Relaxed structures: amorphous SiO2/HfO2 with an oxide layer of 50% P and 50% Sc

Each slab has the added oxide between SiO2 below and HfO2 above. Learned potentials melted, quenched and relaxed it. DFT then relaxed only its middle, for up to 12 steps.

A slab (Hf24O112P4Sc4Si24), relaxed in r2SCAN:
168
Lattice="10.5 0 0 0 10.5 0 0 0 29" pbc="T T F"
O 7.251 0.693 5.002
O 0.292 7.362 5.033
O 4.544 0.043 5.086
O 9.718 9.804 5.118
O 3.735 7.748 5.227
O 1.915 9.595 5.158
O 5.562 2.706 5.476
O 0.119 4.393 5.45
Si 5.759 1.071 5.639
Si 0.486 8.895 5.602
Si 3.477 9.357 5.608
Si 8.717 0.44 5.734
O 9.642 1.796 5.732
O 4.323 5.068 5.732
Si 0.344 5.976 5.929
Si 3.5 6.407 6.189
Si 5.507 4.121 6.348
Si 10.071 3.192 6.445
O 1.92 6.02 6.407
O 6.832 5.11 6.479
O 9.479 6.137 6.859
O 5.866 0.78 7.235
O 8.721 3.647 7.209
O 0.529 8.757 7.237
O 3.595 9.379 7.236
O 8.28 10.356 7.205
Si 8.234 5.179 7.346
O 4.152 6.838 7.616
O 6.113 8.684 7.622
O 0.654 3.058 7.661
O 5.189 3.599 7.856
Si 6.819 10.139 7.889
Si 4.563 8.34 8.04
O 0.574 0.648 8.232
Si 0.458 9.596 8.609
Si 1.171 2.081 8.781
O 2.755 2.523 8.928
O 8.062 5.526 8.891
Si 4.25 3.22 9.125
O 9.592 9.148 9.389
O 6.842 10.282 9.518
O 4.356 8.354 9.62
O 1.631 9.364 9.726
O 5.056 2.128 9.99
O 4.306 4.6 10.005
O 0.263 2.329 10.082
Si 8.38 5.533 10.476
O 9.612 4.539 10.943
O 8.852 7.026 10.859
Si 9.327 8.55 10.87
O 6.917 5.237 11.076
Si 6.688 10.103 11.128
Si 5.306 5.032 11.247
Si 4.387 8.052 11.211
Si 10.364 3.153 11.398
Si 1.618 9.37 11.369
Si 5.112 2.135 11.614
O 4.72 6.516 11.619
O 8.131 9.416 11.619
O 5.605 9.027 11.686
O 6.284 1.01 11.848
O 2.954 8.554 11.814
O 0.179 8.677 11.758
O 1.546 0.35 12.031
O 3.69 1.677 12.203
O 9.156 2.393 12.209
O 5.332 3.66 12.158
O 1.241 3.015 12.275
Si 2.156 1.702 12.751
O 8.286 0.567 13.615
P 8.908 1.91 13.675
Sc 8.416 9.117 14.082
O 7.873 2.882 14.303
O 3.244 5.516 14.347
O 8.118 7.066 14.294
O 2.249 1.658 14.354
O 10.216 2.023 14.424
O 1.045 6.903 14.418
O 10.06 9.391 14.887
P 2.038 5.903 15.077
O 1.166 4.615 15.475
O 8.317 4.941 15.647
P 8.057 6.484 15.693
O 7.23 9.409 15.669
Sc 3.312 0.609 15.809
Si 7.868 3.397 15.877
Hf 0.771 8.322 15.91
O 2.282 9.547 15.944
Hf 0.807 2.82 16.006
O 5.41 0.561 16.158
O 6.699 6.69 16.349
O 2.242 6.682 16.443
O 6.46 3.09 16.536
O 9.255 7.06 16.513
O 9.104 2.655 16.684
P 6.271 9.884 16.709
O 2.481 2.104 16.781
O 5.36 8.803 17.282
O 7.045 0.132 17.91
O 0.522 8.396 18.018
Hf 5.793 1.947 18.052
O 0.612 3.174 18.155
Hf 6.091 7.036 18.32
O 4.067 0.669 18.356
O 7.759 5.702 18.446
O 0.56 0.684 18.456
O 0.579 5.869 18.453
O 4.19 6.226 18.46
Sc 2.271 7.011 18.462
O 7.741 8.253 18.471
Hf 9.453 1.999 18.708
Hf 9.424 7.112 18.689
Sc 2.397 1.914 18.801
O 4.599 3.274 18.8
O 7.429 2.696 19.014
O 2.556 8.681 19.581
Hf 0.727 9.695 19.763
Hf 0.702 4.515 19.881
Hf 4.036 4.79 19.908
O 5.713 8.487 19.895
Hf 7.555 9.664 19.906
Hf 4.193 9.873 19.902
Hf 7.762 4.476 19.97
O 2.398 3.455 20.075
O 9.532 8.586 20.132
O 9.121 0.601 20.197
O 9.543 3.335 20.162
O 5.933 0.577 20.334
O 5.95 5.557 20.318
O 2.337 5.948 20.348
O 2.376 0.569 20.406
O 9.365 5.835 20.396
O 0.63 4.677 22.016
O 4.129 4.675 22.014
O 7.627 4.677 22.017
O 0.631 9.928 22.014
O 4.128 9.924 22.015
O 7.627 9.927 22.012
O 0.63 1.954 22.209
O 4.128 1.951 22.21
O 7.628 1.953 22.209
O 0.628 7.202 22.208
O 4.128 7.199 22.209
O 7.628 7.202 22.209
Hf 2.378 0.837 22.5
Hf 5.878 0.837 22.5
Hf 9.378 0.839 22.496
Hf 2.377 6.086 22.498
Hf 5.877 6.086 22.5
Hf 9.377 6.088 22.5
Hf 0.63 3.422 23.6
Hf 4.129 3.421 23.598
Hf 7.629 3.422 23.6
Hf 0.629 8.672 23.596
Hf 4.129 8.67 23.599
Hf 7.629 8.672 23.596
O 2.379 2.272 24.027
O 5.879 2.272 24.026
O 9.379 2.274 24.024
O 2.379 4.713 23.971
O 5.876 4.713 23.972
O 9.378 4.716 23.973
O 2.377 7.522 24.023
O 5.879 7.522 24.025
O 9.379 7.525 24.024
O 2.378 9.963 23.972
O 5.879 9.963 23.971
O 9.378 9.965 23.966

A slab (Hf24O112P4Sc4Si24), relaxed in r2SCAN:
168
Lattice="10.5 0 0 0 10.5 0 0 0 30" pbc="T T F"
O 6.674 5.241 5.484
O 9.338 4.465 5.624
O 5.724 2.921 5.728
O 8.583 6.984 5.713
O 5.652 0.36 5.857
O 3.814 4.537 5.939
O 0.932 2.723 6
O 0.122 8.522 5.955
O 7.84 9.416 5.951
Si 8.158 5.497 6.113
O 5.369 8.294 6.104
O 1.144 0.239 6.198
Si 5.435 4.437 6.182
O 3.397 1.702 6.291
O 3.029 6.829 6.32
Si 9.041 8.372 6.369
Si 5.002 1.686 6.473
Si 6.322 9.556 6.517
Si 0.051 3.935 6.578
Si 1.845 1.586 6.7
O 1.177 5.092 6.8
O 2.973 9.179 6.845
Si 1.333 9.261 6.802
Si 2.759 5.348 6.901
Si 4.019 7.942 6.935
O 5.596 4.886 7.744
O 8.157 5.403 7.741
O 5.412 1.902 8.019
O 9.838 3.473 7.973
O 8.956 8.503 7.991
O 6.14 9.698 8.135
O 1.737 1.59 8.32
O 4.577 7.365 8.372
O 0.969 8.95 8.358
O 3.217 5.222 8.484
Si 8.679 4.283 8.791
Si 4.744 5.787 8.797
Si 9.995 9.21 9.004
O 9.903 0.354 9.053
O 7.448 3.324 9.249
Si 6.158 2.317 9.375
Si 0.78 1.167 9.566
Si 5.863 9.99 9.688
O 4.249 10.094 9.749
O 9.398 5.284 9.945
O 6.6 0.905 10.059
O 4.912 2.977 10.163
O 9.855 8.189 10.262
O 1.843 0.241 10.359
O 4.976 5.671 10.369
O 0.305 2.235 10.696
Si 9.272 6.72 10.77
O 6.223 8.885 10.799
O 7.681 6.824 10.943
Si 3.315 0 10.971
Si 4.103 2.798 11.557
O 2.516 3.106 11.649
O 4.103 1.186 11.818
Si 6.742 7.774 11.854
Si 4.742 5.525 11.969
Si 1.103 2.4 12.139
O 2.999 9.372 12.095
O 9.953 6.738 12.254
O 4.904 3.957 12.428
O 3.221 5.843 12.521
O 5.667 6.715 12.543
O 1.34 0.896 12.812
O 7.441 8.412 13.132
Si 1.982 9.98 13.206
O 0.364 3.174 13.302
O 0.86 8.865 13.525
Si 0.129 7.396 13.557
O 1.266 6.306 13.901
P 2.682 5.716 14.002
O 3.024 10.354 14.421
O 2.56 4.335 14.549
O 7.498 5.389 14.636
O 3.569 6.67 14.816
Sc 7.517 7.395 14.786
O 9.634 7.499 14.839
Sc 0.63 3.204 15.269
O 9.361 4.027 15.676
P 3.503 0.267 15.822
O 4.917 0.882 15.788
P 8.026 4.707 15.896
O 6.102 7.718 16.11
O 10.345 1.431 16.181
O 9.06 9.707 16.253
O 2.572 1.342 16.369
O 7.843 1.321 16.367
O 6.95 3.787 16.5
O 1.285 6.806 16.585
Hf 4.296 7.404 16.573
O 3.526 9.43 16.581
P 9.17 0.672 16.729
Hf 10.356 8.145 16.779
O 8.264 5.875 16.93
O 1.619 3.733 17.041
Hf 6.073 2.004 17.053
O 1.062 9.432 17.518
O 3.812 5.756 17.63
Hf 1.868 5.561 17.962
O 4.612 3.062 18.098
Hf 2.666 2.435 18.198
O 9.208 0.54 18.328
O 9.36 7.835 18.509
O 4.212 8.136 18.525
O 6.364 0.815 18.588
O 3.396 0.618 18.793
O 10.247 4.899 18.83
Hf 2.573 9.31 18.839
Hf 8.145 5.896 18.991
Sc 7.624 9.496 19.066
O 6.905 7.482 19.182
O 1.584 7.196 19.362
O 1.087 2.052 19.481
O 2.41 4.208 19.545
O 6.657 4.7 19.489
Hf 4.736 4.315 19.895
Sc 4.984 0.653 20.174
Hf 10.227 0.742 20.154
Hf 5.205 7.876 20.242
Hf 10.476 7.91 20.241
O 1.073 9.705 20.216
Hf 0.436 3.864 20.277
O 6.325 9.596 20.454
O 9.052 9.555 20.613
O 4.211 2.54 20.68
O 9.401 2.556 20.692
O 4.216 6.099 20.665
O 9.213 6.262 20.715
O 3.81 9.415 20.689
O 5.173 0.799 22.323
O 10.425 0.808 22.328
O 5.167 4.302 22.318
O 10.418 4.316 22.324
O 5.175 7.798 22.326
O 10.427 7.822 22.335
O 2.644 0.806 22.52
O 7.894 0.806 22.523
O 2.638 4.305 22.511
O 7.89 4.312 22.518
O 2.645 7.808 22.523
O 7.896 7.811 22.53
Hf 3.754 2.556 22.8
Hf 9.004 2.561 22.804
Hf 3.758 6.055 22.801
Hf 9.008 6.06 22.814
Hf 3.76 9.556 22.806
Hf 9.012 9.561 22.818
Hf 1.171 0.809 23.912
Hf 6.42 0.804 23.911
Hf 1.17 4.309 23.908
Hf 6.416 4.305 23.906
Hf 1.176 7.811 23.918
Hf 6.421 7.803 23.914
O 2.314 2.56 24.33
O 5.119 2.556 24.277
O 7.561 2.557 24.329
O 10.37 2.568 24.278
O 5.123 6.048 24.28
O 2.32 6.055 24.329
O 7.566 6.053 24.339
O 10.377 6.065 24.288
O 2.319 9.561 24.335
O 5.124 9.552 24.284
O 7.566 9.557 24.341
O 10.376 9.569 24.299

A slab (Hf24O112P4Sc4Si24), relaxed in r2SCAN:
168
Lattice="10.5 0 0 0 10.5 0 0 0 29" pbc="T T F"
O 9.456 5.36 5.01
O 6.75 5.894 5.032
O 4.896 7.964 5.006
O 4.37 0.25 5.307
O 0.571 7.324 5.307
O 1.628 4.806 5.393
O 2.514 9.02 5.408
O 4.18 5.397 5.464
Si 5.356 6.507 5.625
Si 0.357 5.767 5.746
Si 4.083 9.208 5.731
O 6.089 2.103 5.773
O 3.513 2.834 5.752
Si 8.049 5.33 5.837
O 0.042 10.028 5.761
Si 1.043 8.726 5.967
Si 4.574 1.642 6.125
Si 3.06 4.377 6.065
O 7.927 3.803 6.346
O 8.487 1.21 6.542
Si 7.349 2.369 6.754
Si 9.803 0.37 6.965
O 8.207 6.273 7.157
O 5.62 6.753 7.208
O 4.476 9.098 7.311
O 0.142 5.611 7.367
O 1.114 8.47 7.559
O 4.504 1.344 7.729
O 0.369 1.413 7.669
O 2.906 4.525 7.689
Si 4.758 7.742 8.145
O 9.441 9.755 8.093
O 6.78 2.412 8.29
Si 9.351 6.058 8.271
O 3.315 7.041 8.312
Si 0.017 8.71 8.717
Si 2.932 5.604 8.914
Si 5.505 1.621 8.976
O 9.646 7.413 9.095
Si 0.632 1.662 9.251
O 9.032 4.942 9.409
O 5.589 8.07 9.475
O 6.007 0.195 9.565
O 0.521 3.239 9.582
O 2.054 1.005 9.673
O 1.564 5.944 9.751
O 1.008 9.108 9.914
O 4.054 5.224 10.021
O 10.028 0.945 10.241
O 4.733 2.374 10.195
Si 5.334 9.434 10.312
O 3.71 9.583 10.349
Si 9.896 4.058 10.45
Si 2.177 10.075 10.456
O 8.98 3.018 11.303
Si 1.264 6.06 11.344
O 0.171 4.904 11.597
Si 4.174 5.438 11.64
Si 9.729 1.629 11.693
Si 4.601 2.445 11.834
O 6.025 9.26 11.761
O 0.433 7.413 11.853
O 1.834 10.177 12.023
O 2.673 5.947 12.122
O 5.335 6.434 12.108
O 4.465 3.989 12.284
O 0.638 1.986 12.425
O 3.289 1.721 12.522
O 5.865 1.699 12.459
O 8.878 0.658 12.655
O 8.566 7.157 12.82
Si 1.872 1.025 12.919
Sc 6.505 7.675 12.96
P 10.013 7.481 13.116
Sc 5.854 0.064 13.457
O 10.084 8.97 13.639
Si 8.949 10.16 13.935
O 4.866 8.755 13.971
O 7.495 9.495 14.036
O 0.226 6.572 14.107
O 1.603 0.591 14.427
O 5.178 0.745 15.226
O 4.002 6.827 15.198
O 9.417 0.474 15.273
O 6.484 5.353 15.313
P 4.321 8.312 15.36
O 8.13 3.35 15.546
O 3.071 9.088 15.774
O 8.92 5.688 15.921
Sc 1.256 9.914 15.933
P 7.701 4.771 16.006
Hf 0.468 5.85 16.007
O 3.147 1.862 16.219
O 5.37 3.045 16.224
O 2.346 4.885 16.222
Sc 4.472 5.204 16.238
P 4.654 1.675 16.261
O 0.144 3.636 16.424
O 0.225 8.164 16.36
O 5.477 8.549 16.352
Hf 9.361 2.047 16.545
Hf 1.956 3.17 17.262
O 0.716 1.237 17.413
O 7.301 4.606 17.535
O 4.986 1.176 17.718
O 4.814 6.362 17.799
O 7.859 1.92 17.902
O 0.429 6.23 17.926
O 4.099 3.895 18.238
O 7.869 7.319 18.187
Hf 9.889 8.107 18.238
Hf 5.886 8.083 18.295
O 9.069 9.962 18.344
Hf 6.065 3.036 18.351
O 4.104 8.967 18.845
O 0.948 9.14 19.007
O 1.52 3.6 19.079
Hf 0.823 0.498 19.422
O 6.444 9.707 19.396
Hf 4.508 0.165 19.549
Hf 7.924 0.567 19.483
O 9.335 4.399 19.526
Hf 7.866 5.67 19.494
Hf 4.351 5.489 19.551
Hf 0.638 5.255 19.662
O 6.197 4.373 19.784
O 2.688 1.121 19.851
O 6.1 1.685 19.97
O 2.569 6.265 20.002
O 5.968 6.877 20.032
O 9.633 6.937 20.049
O 9.664 1.445 20.094
O 0.857 0.342 21.678
O 4.367 0.342 21.679
O 7.858 0.341 21.682
O 0.857 5.593 21.678
O 4.364 5.593 21.68
O 7.858 5.59 21.682
O 0.856 2.866 21.871
O 4.359 2.867 21.872
O 7.856 2.865 21.878
O 0.859 8.117 21.87
O 4.361 8.117 21.874
O 7.859 8.116 21.876
Hf 6.108 1.75 22.167
Hf 2.609 1.753 22.162
Hf 9.606 1.751 22.165
Hf 2.61 7.003 22.162
Hf 6.11 7 22.166
Hf 9.608 7.002 22.163
Hf 0.858 4.337 23.26
Hf 4.359 4.337 23.262
Hf 7.858 4.336 23.265
Hf 0.86 9.587 23.26
Hf 4.362 9.587 23.262
Hf 7.861 9.586 23.265
O 2.61 0.379 23.63
O 6.109 0.377 23.641
O 9.609 0.379 23.637
O 2.607 5.629 23.632
O 6.108 5.627 23.639
O 9.607 5.629 23.636
O 2.607 3.189 23.686
O 6.106 3.186 23.692
O 9.609 3.188 23.689
O 2.61 8.439 23.687
O 6.11 8.436 23.691
O 9.612 8.438 23.688

A slab (Hf24O112P4Sc4Si24), relaxed in r2SCAN:
168
Lattice="10.5 0 0 0 10.5 0 0 0 29" pbc="T T F"
O 3.771 7.743 5.033
O 9.585 5.311 5.137
O 9.933 0.17 5.311
O 9.465 2.635 5.26
O 1.26 6.575 5.31
O 5.697 9.625 5.314
O 1.648 9.165 5.411
O 7.476 1.032 5.674
Si 2.315 7.725 5.729
O 9.752 8.157 5.69
O 6.062 6.858 5.804
Si 5.131 8.196 5.82
Si 10.224 6.617 5.875
Si 9.016 1.282 6.028
O 4.958 1.707 6.011
Si 0.182 9.459 6.027
Si 6.038 0.501 6.137
Si 9.757 3.975 6.065
O 5.662 4.224 6.379
O 0.708 3.971 6.782
Si 4.71 3.021 6.949
O 3.136 3.356 6.976
Si 5.891 5.716 6.978
O 8.655 4.036 7.254
O 2.402 7.455 7.34
O 9.818 6.382 7.446
O 4.741 8.423 7.391
O 9.345 1.273 7.648
O 0.458 9.829 7.603
O 6.136 0.165 7.696
Si 1.774 3.389 7.847
O 4.539 5.926 7.87
O 7.151 5.95 7.967
Si 8.667 5.42 8.087
Si 3.788 7.325 8.146
O 1.317 1.88 8.278
Si 0.189 0.711 8.437
O 5.104 2.772 8.493
O 1.821 4.228 9.237
Si 5.95 10.413 9.268
O 8.841 5.343 9.67
O 3.549 7.646 9.686
O 4.375 10.195 9.693
O 6.729 9.071 9.774
O 0.272 0.317 9.996
O 6.53 1.246 10.009
Si 5.759 2.68 9.973
O 6.717 3.966 10.236
Si 3.77 8.975 10.593
Si 7.575 5.234 10.713
Si 1.594 4.345 10.847
O 6.758 6.634 10.906
O 4.661 2.646 11.136
O 0.698 5.637 11.204
Si 6.5 8.231 11.164
O 2.309 9.39 11.166
O 0.583 3.182 11.436
Si 0.972 10.282 11.368
O 2.987 4.506 11.613
O 9.412 7.318 11.617
O 4.957 8.535 11.633
O 8.513 4.913 12.034
Si 9.878 5.854 12.07
O 10.202 9.669 12.134
O 1.468 1.017 12.325
Si 4.19 3.651 12.345
O 7.528 8.885 12.258
Si 9.096 8.603 12.523
Si 0.486 2.258 12.754
O 5.437 4.537 12.865
O 9.469 1.67 13.101
O 3.555 2.827 13.551
O 10.242 5.922 13.683
O 0.957 2.84 14.142
O 9.375 8.239 14.11
O 4.884 0.549 14.153
O 7.393 1.054 14.164
Sc 6.814 4.586 14.273
Sc 2.874 1.143 14.38
O 7.852 6.329 14.37
O 1.659 9.875 14.369
P 8.729 1.886 14.477
O 8.434 3.357 14.617
P 9.268 6.76 14.626
P 5.987 1.191 14.941
O 5.831 2.706 15.133
O 9.428 1.309 15.679
P 1.695 9.415 15.831
Sc 1.208 3.697 15.931
O 2.632 5.108 15.861
O 5.891 5.225 15.893
O 2.796 2.4 16.045
O 9.787 6.613 16.006
O 2.19 7.978 16.029
Sc 4.288 3.892 16.053
O 6.168 0.502 16.286
O 2.823 10.39 16.366
O 0.403 9.738 16.603
Hf 2.631 6.423 17.416
O 0.609 4.829 17.527
O 0.851 2.37 17.629
O 8.01 4.788 17.694
O 4.469 7.502 17.738
Hf 9.89 0.929 17.827
O 4.556 2.541 17.817
O 4.288 5.06 17.752
Hf 6.218 5.967 17.758
O 7.818 7.341 17.827
Hf 2.732 1.275 17.895
O 7.969 1.853 17.998
Hf 9.604 6.137 18.069
O 0.881 7.273 18.125
Hf 6.037 1.093 18.247
O 4.167 0.093 18.692
O 1.294 0.143 18.82
O 9.367 9.835 18.904
O 6.447 9.877 19.11
Hf 7.969 3.511 19.302
Hf 0.868 3.712 19.331
Hf 4.544 8.711 19.319
Hf 4.265 3.863 19.413
O 6.171 4.729 19.387
O 2.499 4.974 19.381
Hf 7.878 8.559 19.402
Hf 0.785 8.8 19.377
O 9.643 4.785 19.643
O 9.766 2.21 19.738
O 2.663 2.406 19.741
O 2.685 8.023 19.794
O 6.182 2.269 19.881
O 6.124 7.452 19.871
O 9.617 7.472 19.865
O 0.905 3.47 21.487
O 4.41 3.469 21.481
O 7.909 3.47 21.484
O 0.91 8.72 21.497
O 4.412 8.721 21.497
O 7.913 8.724 21.498
O 0.909 0.943 21.684
O 4.409 0.941 21.684
O 7.909 0.942 21.691
O 0.911 6.195 21.685
O 4.411 6.195 21.68
O 7.91 6.197 21.686
Hf 2.659 2.059 21.967
Hf 6.159 2.058 21.969
Hf 9.658 2.06 21.973
Hf 2.661 7.312 21.978
Hf 6.16 7.312 21.977
Hf 9.661 7.313 21.979
Hf 0.909 4.723 23.071
Hf 4.409 4.722 23.066
Hf 7.908 4.722 23.069
Hf 0.909 9.977 23.08
Hf 4.409 9.976 23.081
Hf 7.909 9.974 23.084
O 2.66 3.43 23.436
O 6.158 3.428 23.438
O 9.656 3.43 23.444
O 2.659 0.626 23.502
O 6.156 0.623 23.505
O 9.66 0.625 23.506
O 2.661 5.87 23.499
O 6.157 5.869 23.498
O 9.659 5.87 23.499
O 2.659 8.682 23.451
O 6.161 8.68 23.453
O 9.662 8.682 23.454

A slab (Hf24O112P4Sc4Si24), relaxed in r2SCAN:
168
Lattice="10.5 0 0 0 10.5 0 0 0 30" pbc="T T F"
O 0.125 0.099 5.428
O 0.422 7.996 5.486
O 2.744 9.601 5.635
O 8.546 9.056 5.732
O 8.246 1.367 5.853
Si 1.164 9.407 5.894
O 7.656 3.997 6.037
O 8.871 6.288 5.996
Si 9.131 0.048 6.135
Si 9.46 7.758 6.216
O 4.395 0.877 6.585
O 6.388 6.367 6.572
O 4.925 8.612 6.65
Si 7.792 2.586 6.842
Si 7.702 5.45 6.771
Si 3.871 9.848 6.82
O 3.899 6.18 7.293
Si 5.206 7.167 7.333
O 3.931 3.467 7.396
O 6.352 2.299 7.496
O 1.158 9.436 7.506
Si 4.771 2.083 7.628
O 9.299 10.493 7.765
O 9.624 7.905 7.851
O 8.867 2.793 8.054
Si 3.706 4.853 8.228
Si 10.282 9.322 8.312
O 7.91 5.144 8.377
O 3.472 9.816 8.408
O 2.251 5.004 8.927
O 5.641 7.363 8.898
O 4.45 1.598 9.141
Si 8.786 3.986 9.165
O 4.988 4.836 9.244
O 10.254 4.662 9.381
Si 3.574 0.345 9.655
O 10.267 9.373 9.899
Si 5.442 6.186 10.035
Si 1.185 4.735 10.116
O 2.141 0.881 10.208
O 8.195 3.862 10.662
O 1.261 3.272 10.879
O 4.294 10.125 10.885
O 6.746 6.026 10.956
O 4.188 6.429 10.998
O 1.522 6.012 11.088
Si 1.254 1.702 11.279
Si 9.733 9.882 11.329
O 10.338 0.901 11.433
O 8.112 9.919 11.615
Si 7.905 5.145 11.655
O 9.2 6.135 11.875
Si 2.85 6.602 11.876
O 2.977 8.213 12.168
O 10.265 8.684 12.32
Si 4.13 9.349 12.283
O 5.676 8.978 12.649
O 1.799 1.639 12.834
Si 9.454 7.385 12.888
Si 7.246 9.307 12.889
O 7.528 4.557 13.082
O 2.817 5.823 13.264
O 7.983 7.924 13.303
O 3.491 10.314 13.436
O 4.17 2.258 13.491
P 3.108 1.296 13.759
O 7.391 10.355 14.124
O 10.257 6.898 14.227
O 9.534 1.502 14.298
O 6.96 2.398 14.43
Si 6.829 4.03 14.442
O 0.476 4.295 14.481
O 5.378 4.624 14.589
Si 8.015 1.232 14.659
Sc 0.675 2.382 14.895
Sc 3.706 5.483 14.897
O 2.372 1.265 15.105
Si 0.426 5.734 15.121
O 4.441 7.371 15.258
O 7.75 4.462 15.721
O 6.925 7.501 15.869
O 2.894 3.797 16.025
O 1.736 6.195 16.031
P 5.479 7.443 16.342
O 8.092 1.109 16.408
O 9.982 5.684 16.535
O 8.813 9.203 16.694
O 10.485 2.583 16.873
Sc 8.503 7.165 17.037
Sc 8.848 3.94 17.135
O 5.389 6.118 17.188
O 5.201 8.642 17.292
P 8.553 0.002 17.363
P 3.411 3.656 17.409
O 4.88 3.282 17.525
Hf 1.06 5.975 17.971
O 9.834 0.332 18.229
O 2.974 4.947 18.261
O 2.672 2.644 18.36
O 8.362 5.552 18.447
O 7.487 0.016 18.517
O 10.124 7.5 18.473
Hf 0.635 2.111 18.692
O 2.115 7.634 18.67
O 7.341 7.682 18.734
O 1.787 0.331 18.836
O 7.467 3.438 18.763
O 4.945 0.545 18.941
O 0.214 4.221 18.878
Hf 6.269 5.624 18.93
Hf 0.739 9.137 19.108
Hf 5.802 9.1 19.167
Hf 5.762 2.391 19.288
O 5.042 7.097 19.682
O 5.04 4.311 19.867
O 9.626 2.171 20.122
Hf 3.3 0.522 20.265
Hf 3.091 3.866 20.328
Hf 8.941 4.256 20.253
Hf 8.676 7.397 20.306
Hf 8.498 0.465 20.398
Hf 3.238 7.482 20.366
O 9.701 9.249 20.41
O 4.286 9.267 20.524
O 4.308 2.197 20.717
O 1.799 2.263 20.718
O 9.885 5.894 20.734
O 7.053 1.862 20.79
O 2.27 5.689 20.761
O 7.304 5.702 20.77
O 1.836 9.108 20.789
O 7.151 9.262 20.798
O 3.091 0.438 22.428
O 8.343 0.44 22.44
O 3.091 3.945 22.433
O 8.342 3.942 22.441
O 3.09 7.438 22.43
O 8.343 7.437 22.44
O 0.564 0.438 22.626
O 5.815 0.44 22.63
O 0.561 3.942 22.621
O 5.816 3.94 22.631
O 0.561 7.436 22.627
O 5.815 7.44 22.633
Hf 1.68 2.191 22.908
Hf 6.933 2.189 22.921
Hf 1.681 5.69 22.913
Hf 6.933 5.691 22.924
Hf 1.679 9.188 22.91
Hf 6.931 9.19 22.922
Hf 4.341 0.438 24.015
Hf 9.598 0.438 24.021
Hf 4.345 3.94 24.018
Hf 9.599 3.939 24.022
Hf 4.34 7.439 24.019
Hf 9.596 7.437 24.025
O 0.245 2.192 24.438
O 3.048 2.191 24.383
O 5.489 2.189 24.442
O 8.303 2.189 24.395
O 0.245 5.685 24.445
O 3.047 5.698 24.392
O 5.489 5.688 24.446
O 8.3 5.695 24.401
O 0.246 9.186 24.444
O 3.048 9.191 24.383
O 5.49 9.19 24.446
O 8.304 9.191 24.394
